Relaxed crystal structures

AgMnCl3 (R3c), relaxed in r2SCAN+rVV10:
{"group": "R3c", "cell": {"a": 6.615, "c": 17.115}, "sites": [["Ag", "6a", 0, 0, 0.285], ["Mn", "6a", 0, 0, 0.004], ["Cl", "18b", 0.049, 0.3392, 0.0828]]}

AgFeCl3 (Cc), relaxed in r2SCAN+rVV10:
{"group": "Cc", "cell": {"a": 11.22, "b": 6.585, "c": 6.66, "beta": 123.34}, "sites": [["Ag", "4a", 0.275, 0.2548, 0.816], ["Fe", "4a", 0.007, 0.2499, 0.0116], ["Cl", "4a", 0.949, 0.4421, 0.2559], ["Cl", "4a", 0.0596, 0.9377, 0.2539], ["Cl", "4a", 0.2564, 0.3613, 0.256]]}

AgMnCl3 (P6322), relaxed in r2SCAN+rVV10:
{"group": "P6_322", "cell": {"a": 6.444, "c": 5.881}, "sites": [["Ag", "2b", 0, 0, 0.25], ["Mn", "2c", "1/3", "2/3", 0.25], ["Cl", "6g", 0.3589, 0, 0]]}

AgMnCl3 (Cmc21), relaxed in r2SCAN+rVV10:
{"group": "Cmc2_1", "cell": {"a": 3.66, "b": 20.337, "c": 6.158}, "sites": [["Ag", "4a", 0, 0.0344, 0.347], ["Mn", "4a", 0, 0.1768, -0.0246], ["Cl", "4a", 0, 0.0802, 0.729], ["Cl", "4a", 0, 0.623, 0.2018], ["Cl", "4a", 0, 0.2693, 0.2656]]}

AgMnCl3 (R32), relaxed in r2SCAN+rVV10:
{"group": "R32", "cell": {"a": 6.596, "c": 17.645}, "sites": [["Ag", "6c", 0, 0, 0.4048], ["Mn", "6c", 0, 0, 0.0955], ["Cl", "9d", 0.294, 0, 0], ["Cl", "9e", 0.6574, 0, 0.5]]}

AgMnCl3 (P6322), relaxed in r2SCAN+rVV10:
{"group": "P6_322", "cell": {"a": 6.484, "c": 6.216}, "sites": [["Ag", "2c", "1/3", "2/3", 0.25], ["Mn", "2b", 0, 0, 0.25], ["Cl", "6g", 0.3068, 0, 0]]}

AgCoCl3 (C2221), relaxed in r2SCAN+rVV10:
{"group": "C222_1", "cell": {"a": 16.47, "b": 5.458, "c": 5.465}, "sites": [["Ag", "4a", 0.2447, 0, 0], ["Co", "4a", 0.9266, 0, 0], ["Cl", "4b", 0, 0.2441, 0.25], ["Cl", "8c", 0.8523, 0.7467, 0.2391]]}

AgCoCl3 (R32), relaxed in r2SCAN+rVV10:
{"group": "R32", "cell": {"a": 6.517, "c": 16.844}, "sites": [["Ag", "6c", 0, 0, 0.0927], ["Co", "6c", 0, 0, 0.4042], ["Cl", "9d", 0.645, 0, 0], ["Cl", "9e", 0.2881, 0, 0.5]]}

AgMnCl3 (Cmcm), relaxed in r2SCAN:
{"group": "Cmcm", "cell": {"a": 3.651, "b": 12.2, "c": 9.472}, "sites": [["Ag", "4c", 0, 0.2497, 0.25], ["Mn", "4a", 0, 0, 0], ["Cl", "4c", 0, 0.9154, 0.25], ["Cl", "8f", 0, 0.6331, 0.4347]]}

AgFeCl3 (Cmcm), relaxed in r2SCAN:
{"group": "Cmcm", "cell": {"a": 3.602, "b": 12.133, "c": 9.206}, "sites": [["Ag", "4c", 0, 0.2481, 0.25], ["Fe", "4a", 0, 0, 0], ["Cl", "4c", 0, 0.9211, 0.25], ["Cl", "8f", 0, 0.6313, 0.4389]]}

AgFeCl3 (C2221), relaxed in r2SCAN+rVV10:
{"group": "C222_1", "cell": {"a": 6.252, "b": 11.137, "c": 5.835}, "sites": [["Ag", "4b", 0, 0.0047, 0.25], ["Fe", "4b", 0, 0.3356, 0.25], ["Cl", "4a", 0.3595, 0, 0], ["Cl", "8c", 0.1873, 0.1818, 0.5068]]}
